Relaxed structures from a DFT study of interstitial C near the interface of SiO2 on 4H-SiC(1-100)

They can include metastable forms and reference structures, such as a clean host or a free molecule. Learned potentials proposed many of the starting structures, and made any amorphous part.

A periodic cell (C81H4O69Si112, charge -1, net moment 1 μB), relaxed in r2SCAN:
266
Lattice="12.3112 0 0 0 10.0772 0 -0.1149 0.7693 25.09" pbc="T T T"
C 4.609 7.213 0.133
Si 7.627 5.185 0.17
Si 4.533 5.298 0.151
C 7.763 7.09 0.181
C 1.494 7.205 0.214
H 3.041 10.055 0.155
Si 10.75 5.163 0.314
Si 1.481 5.313 0.288
C 10.745 7.056 0.339
C 6.078 4.597 1.028
Si 6.166 7.794 1.037
Si 6.1 2.713 1.123
Si 12.296 2.672 1.142
Si 3.031 2.804 1.106
C 9.16 4.561 1.099
C 12.296 4.557 1.137
Si 3.06 7.786 1.112
C 6.171 9.677 1.141
Si 9.188 2.717 1.212
C 3.037 4.698 1.154
Si 9.219 7.78 1.173
Si 12.28 7.782 1.157
C 3.047 9.654 1.178
C 9.196 9.675 1.161
C 12.236 9.661 1.173
Si 1.502 0.218 2.025
Si 4.596 0.226 2.009
C 1.531 2.109 2.01
C 4.555 2.125 1.987
Si 7.668 0.211 2.077
Si 10.726 0.207 2.085
C 7.636 2.107 2.053
C 10.746 2.102 2.059
C 6.152 7.14 2.83
Si 6.114 5.241 2.853
Si 9.187 5.234 2.888
Si 12.272 5.223 2.911
Si 3.044 5.274 2.92
C 9.212 7.131 2.917
C 12.279 7.125 2.907
C 3.055 7.163 2.894
Si 1.516 2.73 3.801
Si 4.574 2.74 3.788
Si 7.651 2.728 3.82
Si 10.742 2.723 3.828
C 1.494 4.617 3.781
C 4.587 4.629 3.773
C 7.656 4.614 3.76
C 10.726 4.612 3.796
Si 1.506 7.773 3.791
Si 4.605 7.776 3.771
Si 7.671 7.76 3.788
Si 10.747 7.752 3.819
C 7.67 9.649 3.83
C 10.737 9.642 3.84
C 1.503 9.662 3.8
C 4.599 9.666 3.786
Si 3.054 0.221 4.684
Si 6.123 0.22 4.7
Si 9.203 0.2 4.731
Si 12.284 0.204 4.715
C 3.051 2.11 4.687
C 6.11 2.109 4.685
C 9.199 2.099 4.712
C 12.286 2.102 4.699
Si 1.477 5.246 5.545
Si 7.671 5.244 5.542
Si 10.731 5.242 5.588
Si 4.583 5.254 5.559
C 1.494 7.144 5.553
C 7.677 7.139 5.551
C 10.743 7.133 5.588
C 4.598 7.157 5.56
C 3.001 4.606 6.381
C 6.146 4.602 6.393
Si 3.031 7.808 6.434
Si 6.153 7.801 6.448
Si 3.046 2.725 6.479
Si 6.122 2.723 6.475
Si 9.204 2.72 6.497
Si 12.28 2.724 6.482
C 9.198 4.611 6.475
C 12.264 4.614 6.478
Si 9.206 7.754 6.483
Si 12.279 7.755 6.487
C -0.028 9.645 6.488
C 9.212 9.645 6.5
C 3.05 9.683 6.452
C 6.132 9.676 6.464
C 1.499 2.095 7.357
C 4.592 2.11 7.378
C 7.663 2.093 7.366
C 10.752 2.1 7.392
Si 4.592 10.244 7.399
Si 1.512 10.278 7.376
Si 7.67 10.274 7.384
Si 10.753 10.276 7.396
Si 2.915 5.359 8.083
Si 6.192 5.353 8.096
C 2.93 7.228 8.163
C 6.261 7.212 8.177
Si 9.196 5.232 8.275
Si 12.259 5.231 8.278
C 9.228 7.122 8.261
C 12.256 7.123 8.272
C 4.533 5.351 8.805
Si 1.514 2.694 9.136
Si 7.647 2.699 9.15
C 1.512 4.593 9.133
C 7.613 4.602 9.117
Si 4.611 7.351 9.136
Si 1.482 7.778 9.131
C 4.603 9.529 9.143
Si 4.622 2.562 9.209
Si 10.758 2.716 9.191
C 10.726 4.603 9.205
Si 10.735 7.75 9.176
Si 7.709 7.771 9.151
C 1.486 9.644 9.159
C 7.708 9.634 9.158
C 10.762 9.644 9.176
C 4.737 4.279 9.736
C 3.029 1.971 9.963
C 6.169 1.969 10.046
C 9.207 2.083 10.027
Si 3.078 10.154 10.019
Si 6.131 10.175 10.024
C -0.008 2.108 10.113
Si -0.017 10.282 10.087
Si 9.225 10.278 10.055
Si 1.519 5.236 10.92
Si 7.638 5.222 10.899
C 1.537 7.123 10.915
C 7.693 7.124 10.949
Si 10.733 5.244 11.015
C 10.728 7.138 10.986
C 4.694 7.029 11.056
Si 4.713 5.149 11.323
Si 3.035 2.671 11.645
Si 6.111 2.643 11.79
Si 9.228 2.665 11.802
C 9.151 4.542 11.796
Si -0.011 7.749 11.8
Si 3.123 7.661 11.81
C 3.085 9.53 11.822
C 6.155 9.631 11.813
C 9.241 9.673 11.845
Si 0 2.745 11.935
C -0.03 4.642 11.931
C 2.988 4.557 11.868
Si 6.188 7.768 11.879
Si 9.195 7.797 11.876
C -0.009 9.613 11.881
C 6.306 4.507 12.07
C 4.525 2.07 12.635
C 1.613 2.019 12.678
C 7.653 2.071 12.694
C 10.754 2.071 12.722
Si 1.577 10.197 12.694
Si 4.6 10.245 12.679
Si 7.675 10.288 12.7
Si 10.778 10.276 12.791
O 8.823 4.884 13.209
O 3.183 6.901 13.29
O -0.062 7.094 13.31
Si 2.909 5.31 13.547
O 6.426 7.436 13.511
O 9.015 7.531 13.516
Si 7.303 4.373 13.646
Si 0.053 5.496 13.625
H 10.675 2.459 13.747
O 2.112 2.487 13.988
O 7.454 2.756 13.987
H 4.626 9.796 14.089
Si 3.754 2.76 14.158
O 1.708 9.697 14.234
O 7.654 9.674 14.22
O 1.492 5.218 14.309
O 3.967 4.392 14.402
Si 7.7 8.045 14.357
O 10.838 9.816 14.372
O 11.319 5.094 14.796
O 6.799 5.049 15.001
O 4.193 2.064 15.528
Si 1.757 8.987 15.672
O 2.792 7.734 15.763
Si 11.198 9.404 15.896
O 7.69 7.763 15.958
O 0.238 8.502 15.986
Si 11.279 4.677 16.353
O 5.079 6.407 16.431
O 10.987 3.084 16.451
Si 6.114 5.154 16.453
O 9.972 8.672 16.619
O 11.521 0.609 16.812
Si 3.998 7.522 16.833
O 2.272 10.093 16.758
Si 4.169 2.841 16.945
O 5.461 3.782 17.011
O 2.927 3.871 17.099
O 0.388 4.934 17.141
O 10.041 5.428 17.055
O 4.621 9.027 17.113
Si 8.528 8.34 17.256
Si 11.681 2.035 17.468
O 7.323 5.318 17.477
O 0.917 2.434 17.711
Si 3.573 10.148 17.732
Si 1.496 3.945 17.825
O 4.136 1.577 17.97
O 7.777 9.63 17.956
Si 8.783 5.545 18.067
O 3.274 7.079 18.222
O 8.727 7.16 18.389
O 11.021 2.154 18.935
O 8.947 4.366 19.191
O 3.163 9.577 19.197
O 1.773 4.36 19.362
Si 8.025 10.207 19.487
Si 3.334 7.999 19.556
O 9.604 9.809 19.596
O 7.894 1.79 19.776
O 4.82 7.781 20.143
Si 8.572 3.242 20.332
O 11.697 8.155 20.323
Si 11.283 2.156 20.535
O 2.088 7.571 20.467
O 7.023 9.319 20.464
Si 10.68 9.376 20.719
Si 1.192 4.349 20.867
O 0.198 3.082 21.019
O 11.557 10.711 21.028
O 9.905 2.762 21.126
O 0.364 5.739 21.073
Si 0.606 7.343 21.063
Si 6.115 8.073 21.058
O 6.933 6.675 21.22
O 7.782 4.175 21.439
O 2.438 4.159 21.921
O 9.67 8.985 21.91
Si 7.801 5.652 22.148
O 9.24 6.437 22.321
O 5.497 8.351 22.519
O 0.615 7.928 22.555
Si 9.372 7.905 23.041
O 2.939 8.985 23.088
Si 2.746 4.527 23.47
Si 1.409 8.816 23.628
Si 4.476 8.947 23.599
O 4.098 5.438 23.725
O 7.311 5.485 23.695
O 0.772 10.331 23.666
O 4.97 10.513 23.715
O 7.648 0.918 23.84
O 10.495 0.889 23.868
O 1.461 5.446 23.874
O 7.996 8.255 23.873
H 10.689 5.52 23.993
O 10.651 8.147 24.011
Si 6.173 1.137 24.541
Si 11.983 1.059 24.549
O 2.859 3.281 24.544
Si 9.072 1.225 24.586
O -0.096 2.679 24.747
O 5.962 2.747 24.729
O 9.082 2.847 24.797

A periodic cell (C81H4O69Si112, charge -1, net moment 1 μB), relaxed in r2SCAN:
266
Lattice="12.3112 0 0 0 10.0772 0 -0.1149 0.7693 25.09" pbc="T T T"
Si 7.612 5.165 0.184
Si 4.523 5.276 0.175
C 7.749 7.07 0.2
C 1.483 7.18 0.234
C 4.597 7.19 0.153
H 3.037 10.024 0.174
Si 10.737 5.145 0.335
Si 1.472 5.288 0.308
C 10.73 7.035 0.358
Si 12.267 2.645 1.115
Si 6.08 2.69 1.145
Si 3.016 2.772 1.117
C 9.144 4.54 1.113
C 6.067 4.575 1.051
Si 3.049 7.759 1.135
Si 6.153 7.773 1.06
Si 9.166 2.695 1.215
C 12.286 4.533 1.152
C 3.027 4.669 1.177
Si 9.203 7.761 1.191
Si 12.267 7.758 1.174
C 3.034 9.625 1.198
C 12.212 9.634 1.17
C 6.153 9.654 1.163
C 9.172 9.655 1.174
Si 1.477 0.184 2.027
Si 4.581 0.199 2.038
C 1.49 2.075 1.968
C 4.54 2.096 2.012
C 10.725 2.08 2.049
Si 7.647 0.194 2.1
Si 10.707 0.184 2.087
C 7.62 2.09 2.066
Si 3.041 5.239 2.949
Si 6.107 5.216 2.881
Si 9.177 5.217 2.904
Si 12.272 5.198 2.933
C 3.051 7.129 2.917
C 6.145 7.117 2.855
C 9.201 7.113 2.936
C 12.273 7.096 2.925
Si 1.456 2.695 3.743
Si 4.543 2.696 3.825
Si 7.645 2.711 3.83
Si 10.724 2.701 3.816
C 1.496 4.58 3.815
C 4.582 4.586 3.805
C 7.651 4.601 3.792
C 10.721 4.591 3.802
Si 1.501 7.732 3.817
Si 4.6 7.748 3.797
Si 10.741 7.733 3.827
Si 7.663 7.756 3.809
C 1.476 9.618 3.799
C 4.59 9.639 3.815
C 10.72 9.619 3.841
C 7.647 9.642 3.854
C 2.947 2.062 4.593
Si 3.029 0.161 4.705
Si 9.193 0.184 4.735
Si 12.267 0.175 4.712
C 6.113 2.104 4.73
C 9.196 2.084 4.713
C 12.251 2.076 4.687
Si 6.093 0.205 4.761
Si 1.503 5.181 5.604
Si 4.612 5.196 5.589
Si 10.748 5.23 5.588
Si 7.705 5.273 5.566
C 1.486 7.052 5.582
C 4.606 7.091 5.575
C 7.7 7.14 5.574
C 10.749 7.115 5.599
Si 2.863 2.629 6.368
C 6.199 4.683 6.45
C 2.944 9.469 6.419
Si 9.258 2.708 6.495
Si 12.227 2.699 6.472
Si 6.34 2.823 6.458
C 3.068 4.532 6.5
C 9.228 4.603 6.479
C 12.265 4.584 6.492
Si -0.026 7.73 6.49
Si 3.024 7.653 6.457
Si 6.159 7.723 6.477
Si 9.221 7.758 6.486
C 6.146 9.589 6.502
C 9.215 9.636 6.505
C 12.267 9.616 6.487
C 4.128 1.624 7.024
C 1.388 2.062 7.344
Si 4.488 10.051 7.29
C 7.781 2.08 7.38
C 10.752 2.083 7.405
Si 1.511 10.238 7.359
Si 7.673 10.265 7.381
Si 10.753 10.265 7.391
C 5.072 2.469 7.608
Si -0.026 5.223 8.277
Si 3.086 5.196 8.3
Si 6.158 5.246 8.255
Si 9.231 5.234 8.266
C -0.018 7.118 8.285
C 3.083 7.088 8.271
C 6.175 7.123 8.261
C 9.229 7.13 8.269
Si 1.518 2.692 9.104
C 7.686 4.597 9.121
Si 1.542 7.743 9.147
C 4.629 9.583 9.13
Si 7.711 2.706 9.154
Si 10.783 2.714 9.192
C 1.511 4.582 9.155
C 10.753 4.609 9.214
Si 4.647 7.716 9.167
Si 7.697 7.765 9.161
Si 10.753 7.755 9.182
C 1.527 9.634 9.153
C 10.776 9.644 9.18
C 7.706 9.651 9.163
Si 4.708 2.831 9.278
C 4.65 4.69 9.265
C 3.108 2.078 9.909
Si 3.104 10.249 9.973
Si 6.147 10.273 10.007
C 0.022 2.101 10.113
C 6.202 2.077 10.085
C 9.242 2.089 10.057
Si 0.006 10.275 10.079
Si 9.242 10.284 10.06
Si 1.513 5.243 10.921
Si 7.674 5.244 10.871
C 1.544 7.135 10.935
Si 10.746 5.266 11.019
C 4.69 7.143 10.979
C 7.704 7.146 10.954
C 10.735 7.159 10.997
Si 4.681 5.272 11.051
Si 3.064 2.715 11.622
Si 6.128 2.687 11.805
Si 9.247 2.696 11.827
C 3.056 4.605 11.775
C 9.156 4.574 11.796
Si 3.128 7.724 11.791
Si -0.004 7.771 11.809
C 3.096 9.594 11.79
C 6.168 9.693 11.791
Si 0.015 2.762 11.924
C 6.247 4.568 11.92
C -0.019 4.658 11.932
Si 6.201 7.826 11.856
Si 9.202 7.827 11.886
C 0.006 9.634 11.885
C 9.246 9.705 11.857
C 4.541 2.105 12.625
C 1.636 2.063 12.653
C 7.658 2.135 12.714
C 10.776 2.096 12.735
Si 1.594 10.237 12.68
Si 4.611 10.287 12.664
Si 7.679 10.344 12.707
Si 10.791 10.3 12.794
O 8.754 4.963 13.176
O 3.274 6.947 13.253
O -0.053 7.113 13.317
Si 2.994 5.352 13.474
O 6.413 7.498 13.486
O 9.007 7.57 13.525
Si 7.215 4.469 13.569
Si 0.095 5.514 13.616
H 10.722 2.482 13.762
O 2.13 2.534 13.964
O 7.391 2.864 13.972
Si 3.771 2.79 14.142
H 4.633 9.823 14.069
O 1.568 5.257 14.224
O 1.733 9.736 14.22
O 7.643 9.72 14.221
O 4.012 4.42 14.355
Si 7.687 8.091 14.352
O 10.842 9.836 14.373
O 11.385 5.096 14.799
O 6.708 5.149 14.916
O 4.197 2.088 15.511
O 2.805 7.764 15.745
Si 1.77 9.019 15.659
O 7.676 7.801 15.949
Si 11.202 9.418 15.895
O 0.251 8.527 15.969
Si 11.32 4.688 16.359
Si 6.113 5.184 16.412
O 11.015 3.099 16.455
O 5.078 6.434 16.462
O 9.974 8.683 16.615
O 11.528 0.62 16.812
Si 3.992 7.551 16.837
O 2.282 10.119 16.752
Si 4.189 2.86 16.931
O 5.479 3.805 16.974
O 2.946 3.885 17.094
O 0.427 4.944 17.146
O 10.091 5.449 17.065
O 4.625 9.051 17.115
Si 8.525 8.355 17.251
O 7.38 5.304 17.365
Si 11.698 2.043 17.474
O 0.935 2.439 17.717
Si 3.58 10.172 17.732
Si 1.522 3.947 17.835
O 4.159 1.598 17.957
Si 8.8 5.547 18.038
O 7.779 9.64 17.962
O 3.248 7.119 18.218
O 8.712 7.159 18.369
O 11.031 2.154 18.936
O 8.925 4.371 19.169
O 3.167 9.609 19.199
O 1.804 4.351 19.372
Si 8.018 10.21 19.497
Si 3.324 8.028 19.561
O 9.595 9.807 19.613
O 7.891 1.795 19.779
O 4.809 7.794 20.143
Si 8.565 3.253 20.324
O 11.689 8.161 20.34
Si 11.281 2.163 20.538
O 2.077 7.605 20.471
O 7.012 9.322 20.47
Si 10.669 9.378 20.74
Si 1.204 4.346 20.873
O 0.203 3.083 21.015
O 11.54 10.719 21.044
O 9.904 2.786 21.113
O 0.376 5.737 21.058
Si 0.602 7.344 21.071
Si 6.102 8.077 21.068
O 6.919 6.678 21.228
O 7.772 4.182 21.43
O 2.441 4.153 21.933
O 9.661 8.976 21.928
Si 7.786 5.652 22.157
O 9.227 6.431 22.332
O 5.481 8.349 22.528
O 0.606 7.895 22.574
Si 9.362 7.895 23.06
O 2.924 8.96 23.107
Si 2.744 4.51 23.487
Si 1.394 8.789 23.647
Si 4.46 8.927 23.619
O 4.092 5.423 23.746
O 7.297 5.473 23.703
O 0.746 10.299 23.669
O 4.943 10.495 23.74
O 7.618 0.893 23.853
O 10.459 0.856 23.872
O 1.455 5.421 23.893
O 7.984 8.239 23.892
H 10.678 5.501 24.013
O 10.642 8.127 24.029
Si 11.951 1.029 24.545
Si 6.148 1.116 24.563
Si 9.042 1.201 24.597
O 2.861 3.257 24.551
O 5.942 2.727 24.749
O 12.169 2.654 24.718
O 9.05 2.825 24.8

A periodic cell (C81H4O69Si112, charge -1, net moment 1 μB), relaxed in r2SCAN:
266
Lattice="12.3112 0 0 0 10.0772 0 -0.1149 0.7693 25.09" pbc="T T T"
C 4.617 7.174 0.142
Si 7.634 5.152 0.174
Si 4.541 5.259 0.156
C 7.772 7.056 0.195
C 1.501 7.166 0.224
H 3.047 10.009 0.161
Si 10.76 5.126 0.323
Si 1.488 5.275 0.295
C 10.754 7.018 0.356
C 6.087 4.557 1.031
Si 6.174 7.754 1.047
Si 12.304 2.633 1.142
Si 6.109 2.672 1.121
Si 3.037 2.762 1.101
C -0.005 4.519 1.148
C 9.168 4.523 1.101
Si 3.067 7.743 1.122
C 6.179 9.636 1.146
Si 9.197 2.678 1.208
C 3.044 4.657 1.159
Si 9.226 7.741 1.188
Si 12.291 7.743 1.173
C 3.054 9.61 1.185
C 9.205 9.635 1.165
C 12.244 9.621 1.178
Si 1.51 0.175 2.03
Si 4.603 0.183 2.012
C 1.538 2.067 2.007
C 4.562 2.08 1.981
C 7.647 2.066 2.046
Si 7.677 0.17 2.079
Si 10.734 0.169 2.086
C 10.754 2.064 2.056
C 6.159 7.095 2.84
Si 3.053 5.227 2.927
Si 6.123 5.195 2.857
Si 9.196 5.192 2.894
Si 12.285 5.181 2.926
C 3.063 7.116 2.905
C 9.219 7.089 2.934
C 12.293 7.083 2.928
Si 1.522 2.685 3.797
Si 4.581 2.684 3.781
Si 7.662 2.684 3.811
Si 10.751 2.685 3.824
C 1.508 4.574 3.8
C 4.595 4.575 3.773
C 7.665 4.572 3.764
C 10.736 4.573 3.804
Si 1.521 7.727 3.815
Si 4.612 7.729 3.777
Si 7.674 7.715 3.804
Si 10.757 7.713 3.829
C 1.508 9.614 3.805
C 4.605 9.616 3.79
C 7.68 9.602 3.831
C 10.745 9.603 3.841
Si -0.021 0.167 4.714
Si 3.057 0.159 4.691
Si 6.134 0.161 4.701
Si 9.212 0.163 4.727
C -0.02 2.064 4.694
C 3.05 2.054 4.673
C 6.126 2.053 4.664
C 9.209 2.062 4.702
Si 7.678 5.2 5.549
Si 1.499 5.201 5.572
Si 4.596 5.2 5.554
Si 10.742 5.207 5.598
C 1.514 7.096 5.592
C 4.605 7.098 5.561
C 7.678 7.091 5.577
C 10.752 7.098 5.601
Si 6.121 2.667 6.446
C 3.032 4.569 6.41
C 6.152 4.563 6.391
Si -0.025 2.691 6.475
Si 3.062 2.67 6.457
Si 9.212 2.689 6.485
C 9.206 4.578 6.481
C 12.277 4.581 6.49
Si -0.024 7.725 6.497
Si 3.061 7.714 6.479
Si 6.141 7.714 6.474
Si 9.211 7.724 6.487
C -0.024 9.615 6.487
C 3.045 9.592 6.464
C 6.148 9.591 6.466
C 9.22 9.614 6.494
C 4.597 1.979 7.277
C 1.505 2.067 7.344
C 7.67 2.064 7.341
Si 4.597 10.204 7.339
C 10.757 2.077 7.383
Si 1.516 10.246 7.371
Si 7.676 10.244 7.37
Si 10.758 10.255 7.389
Si 3.022 5.197 8.185
Si 6.145 5.197 8.153
Si -0.037 5.215 8.288
Si 9.197 5.215 8.28
C -0.034 7.108 8.283
C 3.06 7.093 8.271
C 6.148 7.089 8.251
C 9.214 7.107 8.265
C 4.584 4.462 8.77
Si 4.601 2.645 9.061
Si 1.503 2.688 9.123
Si 7.66 2.694 9.12
C 7.631 4.593 9.14
C 1.502 9.616 9.148
C 4.604 9.58 9.129
C 7.694 9.611 9.138
Si 10.758 2.709 9.179
C 1.512 4.587 9.171
C 10.733 4.602 9.208
Si 1.516 7.738 9.154
Si 4.623 7.683 9.182
Si 7.679 7.736 9.155
Si 10.734 7.745 9.178
C 10.763 9.634 9.167
C 3.039 2.015 9.891
C 6.15 2.032 9.949
C 9.205 2.078 10.007
Si 3.06 10.223 10.008
Si 6.148 10.254 9.996
Si 9.222 10.273 10.039
C -0.011 2.104 10.095
Si -0.016 10.277 10.077
C 4.689 4.245 10.196
Si 7.626 5.266 10.924
C 1.521 7.163 10.944
Si 1.505 5.277 10.963
Si 10.729 5.268 11.017
C 4.665 7.175 11.036
C 7.676 7.166 10.953
C 10.714 7.165 10.988
Si 4.698 5.363 11.501
Si 3.114 2.806 11.554
Si 6.034 2.804 11.68
Si 9.211 2.7 11.776
C 9.151 4.579 11.79
Si -0.033 7.79 11.811
Si 3.09 7.754 11.834
C 3.077 9.616 11.811
C 6.15 9.719 11.78
C 9.229 9.71 11.836
Si 0.002 2.779 11.914
C -0.044 4.679 11.948
Si 9.18 7.837 11.877
Si 6.186 7.868 11.87
C -0.012 9.653 11.883
C 2.95 4.676 11.952
C 6.319 4.646 12.147
C 1.64 2.108 12.609
C 4.524 2.161 12.603
C 7.603 2.155 12.623
C 10.744 2.111 12.701
Si 1.577 10.289 12.679
Si 4.6 10.351 12.654
Si 7.659 10.374 12.669
Si 10.767 10.32 12.778
O 8.88 4.886 13.221
O 3.185 6.996 13.312
O 12.202 7.133 13.317
O 6.386 7.538 13.501
O 8.976 7.571 13.513
Si 2.867 5.406 13.611
Si 0.023 5.538 13.649
H 10.663 2.508 13.722
Si 7.345 4.417 13.671
O 2.1 2.585 13.926
O 7.433 2.791 13.946
Si 3.737 2.85 14.116
H 4.634 9.881 14.057
O 1.714 9.781 14.222
O 7.644 9.756 14.192
Si 7.673 8.128 14.348
O 3.945 4.478 14.435
O 1.455 5.334 14.38
O 10.818 9.854 14.358
O 11.29 5.118 14.811
O 6.863 5.096 15.035
O 4.157 2.122 15.483
Si 1.754 9.047 15.653
O 2.788 7.792 15.752
O 7.667 7.838 15.947
Si 11.188 9.436 15.877
O 0.237 8.548 15.953
Si 11.247 4.701 16.367
O 5.077 6.457 16.401
O 10.957 3.11 16.467
Si 6.109 5.2 16.454
O 9.97 8.695 16.607
O 11.508 0.637 16.799
Si 3.999 7.573 16.814
O 2.261 10.136 16.758
Si 4.146 2.887 16.905
O 5.44 3.825 16.979
O 2.9 3.91 17.076
O 10 5.452 17.054
O 4.622 9.077 17.093
O 0.352 4.96 17.165
Si 8.524 8.379 17.249
Si 11.665 2.056 17.468
O 7.276 5.367 17.529
O 0.901 2.459 17.703
Si 3.572 10.192 17.718
Si 1.478 3.97 17.819
O 4.129 1.625 17.936
O 7.783 9.668 17.961
Si 8.755 5.578 18.079
O 3.284 7.124 18.207
O 8.718 7.199 18.383
O 11.015 2.151 18.941
O 8.936 4.393 19.197
O 3.182 9.617 19.19
O 1.782 4.366 19.357
Si 3.341 8.036 19.545
Si 8.025 10.223 19.497
O 9.6 9.817 19.619
O 7.894 1.805 19.783
O 4.821 7.803 20.145
Si 8.57 3.257 20.332
O 11.7 8.167 20.33
O 2.089 7.607 20.45
Si 11.28 2.164 20.539
O 7.024 9.33 20.471
Si 10.68 9.382 20.735
Si 1.2 4.351 20.86
O 11.55 0.645 21.046
O 0.2 3.089 21.012
O 9.906 2.783 21.127
O 0.382 5.746 21.061
Si 0.615 7.351 21.055
Si 6.121 8.076 21.059
O 6.944 6.679 21.212
O 7.772 4.176 21.442
O 2.443 4.148 21.916
O 9.681 8.973 21.93
Si 7.8 5.651 22.148
O 9.245 6.423 22.329
O 5.51 8.327 22.529
O 0.623 7.904 22.559
Si 9.384 7.886 23.055
O 2.948 8.946 23.099
Si 2.75 4.499 23.469
Si 1.418 8.782 23.638
Si 4.484 8.912 23.609
O 4.103 5.407 23.729
O 7.308 5.474 23.694
O 0.786 10.298 23.675
O 4.971 10.48 23.726
O 7.655 0.879 23.844
O 10.504 0.849 23.873
O 1.464 5.413 23.88
O 8.008 8.23 23.892
H 10.705 5.488 24
O 10.663 8.117 24.029
Si 6.181 1.099 24.544
O 2.864 3.247 24.538
Si 11.991 1.021 24.554
Si 9.08 1.185 24.588
O -0.09 2.641 24.747
O 5.971 2.709 24.727
O 9.092 2.808 24.794
